Relaxed surfaces of LaIrIn2 (Pbcm)

Miller indices refer to the conventional cell with roughly a = 4.5 Å, b = 10.3 Å, c = 8.1 Å. A slab's termination, or an adsorbate's site, needn't be the most stable one. Unless it was free, the lattice is the bulk crystal's, which may come from another functional.

A (010) slab (16 In, 8 Ir and 8 La atoms), relaxed in r2SCAN:
32
Lattice="4.4826 0 0 0 8.0934 0 0 0 34.8841" pbc="T T F"
La 1.137 6.07 8.029
In 3.378 0.48 8.552
In 3.378 3.567 8.552
Ir 1.138 2.023 9.456
Ir 3.37 6.07 10.071
In 1.13 4.443 10.783
In 1.13 7.697 10.783
La 3.366 2.023 11.591
La 3.37 6.07 12.956
In 1.123 0.405 13.832
In 1.123 3.642 13.832
Ir 3.374 2.023 14.481
Ir 1.091 6.07 15.285
In 3.336 4.457 15.899
In 3.336 7.683 15.899
La 1.082 2.023 16.777
La 1.082 6.07 18.107
In 3.336 0.41 18.985
In 3.336 3.636 18.985
Ir 1.091 2.023 19.599
Ir 3.374 6.07 20.403
In 1.123 4.452 21.052
In 1.123 7.688 21.052
La 3.37 2.023 21.929
La 3.366 6.07 23.293
In 1.13 0.397 24.101
In 1.13 3.65 24.101
Ir 3.37 2.023 24.814
Ir 1.138 6.07 25.428
In 3.378 4.527 26.332
In 3.378 7.613 26.332
La 1.137 2.023 26.855

A (112) slab (32 In, 16 Ir and 16 La atoms), relaxed in r2SCAN:
64
Lattice="11.2332 0 0 -3.5776 11.536 0 0 0 25.8463" pbc="T T F"
In -0.784 8.643 7.821
In 4.835 8.643 7.821
In 1.396 2.233 8.193
In 7.011 2.232 8.193
La 1.444 5.818 8.275
La 7.059 5.819 8.276
In 4.335 3.707 8.503
In 9.952 3.708 8.503
Ir -1.845 11.096 8.484
Ir 3.771 11.096 8.485
La 4.319 0.178 8.604
La 9.935 0.179 8.605
Ir -1.744 6.403 9.155
Ir 3.874 6.403 9.154
In 2.317 8.861 9.45
In 7.933 8.861 9.452
Ir -0.237 2.227 10.782
Ir 5.378 2.227 10.782
In -2.259 11.442 11.06
In 3.356 11.443 11.06
In -0.343 5.018 11.192
In 5.274 5.019 11.193
La -0.531 8.454 11.344
La 5.085 8.456 11.346
La 2.567 3.082 11.424
La 8.183 3.082 11.424
In 2.404 6.515 11.55
In 8.02 6.516 11.551
In 4.156 0.145 12.304
In 9.774 0.146 12.304
Ir 2.066 9.252 12.272
Ir 7.684 9.253 12.273
In -0.329 2.783 13.542
In 5.288 2.784 13.542
Ir 3.8 5.213 13.574
Ir 9.416 5.212 13.573
In -2.153 7.949 14.296
In 3.463 7.95 14.297
La -2.316 11.383 14.423
La 3.299 11.383 14.423
La 0.782 6.009 14.501
La 6.398 6.011 14.503
In 0.593 9.446 14.653
In 6.21 9.447 14.654
In 2.511 3.022 14.786
In 8.126 3.023 14.786
Ir 4.066 0.702 15.064
Ir 9.682 0.702 15.064
In 3.55 5.604 16.396
In 9.167 5.604 16.394
Ir 1.993 8.063 16.692
Ir 7.611 8.062 16.691
La -0.491 2.75 17.241
La 5.126 2.751 17.242
In 1.531 10.758 17.343
In 7.148 10.757 17.343
Ir 2.095 3.369 17.362
Ir 7.712 3.369 17.362
La -1.192 8.646 17.57
La 4.423 8.647 17.571
In 2.433 0.697 17.653
In 8.049 0.696 17.653
In 1.032 5.822 18.025
In 6.651 5.822 18.025

A (170) slab (64 In, 32 Ir and 32 La atoms), relaxed in r2SCAN with the first 64 atoms held:
128
Lattice="8.0934 0 0 0 33.0258 0 0 0 29.7301" pbc="T T F"
Ir 2.023 26.085 12.05
La 6.07 4.613 12.092
Ir 2.023 9.35 12.123
La 2.023 16.682 12.124
In 0.416 23.718 12.14
In 3.631 23.718 12.14
In 4.463 30.603 12.076
In 7.677 30.603 12.076
In 0.416 7.051 12.191
In 3.631 7.051 12.191
Ir 6.07 28.236 12.166
La 2.023 32.957 12.202
In 4.463 9.986 13.424
In 7.677 9.986 13.424
La 6.07 17.105 13.412
Ir 2.023 21.826 13.448
La 6.07 0.354 13.49
Ir 2.023 5.091 13.521
Ir 6.07 7.686 13.491
La 2.023 12.423 13.522
In 0.416 19.459 13.538
In 3.631 19.459 13.538
In 4.463 26.344 13.474
In 7.677 26.344 13.474
In 0.416 2.792 13.589
In 3.631 2.792 13.589
Ir 6.07 23.977 13.564
La 2.023 28.698 13.6
In 4.463 5.726 14.822
In 7.677 5.726 14.822
La 6.07 12.846 14.81
Ir 2.023 17.567 14.846
Ir 2.023 0.832 14.919
Ir 6.07 3.427 14.889
La 2.023 8.164 14.92
In 0.416 15.2 14.936
In 3.631 15.2 14.936
In 4.463 22.085 14.872
In 7.677 22.085 14.872
La 6.07 29.121 14.888
Ir 6.07 19.718 14.962
La 2.023 24.439 14.998
In 0.416 31.558 14.987
In 3.631 31.558 14.987
In 4.463 1.467 16.22
In 7.677 1.467 16.22
La 6.07 8.587 16.208
Ir 2.023 13.308 16.244
La 2.023 3.905 16.318
In 0.416 10.941 16.334
In 3.631 10.941 16.334
In 4.463 17.826 16.27
In 7.677 17.826 16.27
La 6.07 24.862 16.286
Ir 2.023 29.598 16.317
Ir 6.07 32.194 16.288
Ir 6.07 15.459 16.36
La 2.023 20.18 16.396
In 0.416 27.299 16.385
In 3.631 27.299 16.385
La 6.07 4.328 17.606
In 4.463 30.234 17.618
In 7.677 30.234 17.618
Ir 6.07 27.935 17.686
In 0.402 3.37 8.019
In 3.645 3.37 8.019
La 6.07 1.012 8.125
Ir 2.023 5.594 8.476
In 4.598 6.103 9.139
In 7.542 6.103 9.139
In 0.488 32.07 9.259
In 3.559 32.07 9.259
Ir 2.023 1.445 9.359
Ir 6.07 3.615 9.426
La 6.07 29.785 9.414
La 2.023 8.328 9.501
In 0.476 27.899 10.6
In 3.571 27.899 10.6
In 0.349 11.44 10.679
In 3.698 11.44 10.679
Ir 6.07 32.517 10.662
In 4.413 1.804 10.769
In 7.727 1.804 10.769
La 2.023 4.242 10.818
La 6.07 8.974 10.782
La 6.07 25.684 10.789
Ir 2.023 30.279 10.79
Ir 2.023 13.644 11.171
In 4.554 14.262 11.861
In 7.586 14.262 11.861
Ir 6.07 11.894 12.204
La 6.07 21.38 12.192
La 2.023 32.633 17.541
Ir 2.023 9.075 17.578
In 4.402 13.643 17.67
In 7.738 13.643 17.67
La 6.07 20.672 17.688
Ir 6.07 11.354 17.765
La 2.023 16.015 17.798
In 0.391 23.062 17.771
In 3.656 23.062 17.771
Ir 2.023 25.417 17.824
In 0.527 6.666 17.852
In 3.52 6.666 17.852
Ir 6.07 7.172 18.538
La 6.07 16.401 19.05
Ir 6.07 23.572 19.036
La 2.023 28.278 18.961
In 4.399 9.339 19.133
In 7.741 9.339 19.133
La 2.023 11.693 19.094
In 0.376 18.856 19.109
In 3.671 18.856 19.109
In 4.539 25.974 19.147
In 7.601 25.974 19.147
Ir 2.023 21.172 19.186
La 6.07 12.386 20.346
Ir 6.07 19.306 20.445
La 2.023 24.015 20.376
Ir 2.023 17.073 20.476
In 4.534 21.715 20.558
In 7.606 21.715 20.558
In 0.556 14.6 20.766
In 3.491 14.6 20.766
Ir 6.07 15.118 21.402
La 2.023 19.737 21.727
In 4.461 17.364 21.845
In 7.68 17.364 21.845

A (021) slab (24 In, 12 Ir and 12 La atoms), relaxed in r2SCAN:
48
Lattice="4.4826 0 0 0 19.186 0 0 0 27.6464" pbc="T T F"
La 3.364 8.853 8.088
La 1.119 18.446 8.088
In 3.359 2.023 8.191
In 1.124 11.616 8.191
In 1.122 6.308 8.603
In 3.361 15.901 8.603
Ir 1.118 3.446 8.887
Ir 3.365 13.039 8.887
In 3.36 4.659 9.929
In 1.123 14.252 9.929
Ir 3.371 7.424 10.288
Ir 1.112 17.017 10.288
In 1.125 9.15 10.615
In 3.357 18.743 10.615
La 1.121 2.122 11.117
La 3.362 11.715 11.117
La 1.113 6.15 12.109
La 3.37 15.743 12.109
In 3.359 8.74 12.794
In 1.124 18.333 12.794
Ir 3.366 0.825 13.137
Ir 1.117 10.418 13.137
In 3.36 3.666 13.156
In 1.122 13.259 13.156
In 1.122 1.864 14.491
Ir 1.117 4.705 14.509
In 3.36 11.457 14.491
Ir 3.366 14.298 14.509
In 3.359 6.383 14.853
In 1.124 15.976 14.853
La 1.113 8.973 15.537
La 3.37 18.566 15.537
La 3.362 3.407 16.529
La 1.121 13 16.529
In 1.125 5.973 17.031
In 3.357 15.566 17.031
Ir 3.371 7.698 17.358
Ir 1.112 17.291 17.358
In 1.123 0.87 17.718
In 3.36 10.463 17.718
Ir 3.365 2.083 18.759
Ir 1.118 11.677 18.759
In 1.122 8.815 19.044
In 3.361 18.408 19.044
In 1.124 3.506 19.455
In 3.359 13.099 19.455
La 3.364 6.27 19.558
La 1.119 15.863 19.558
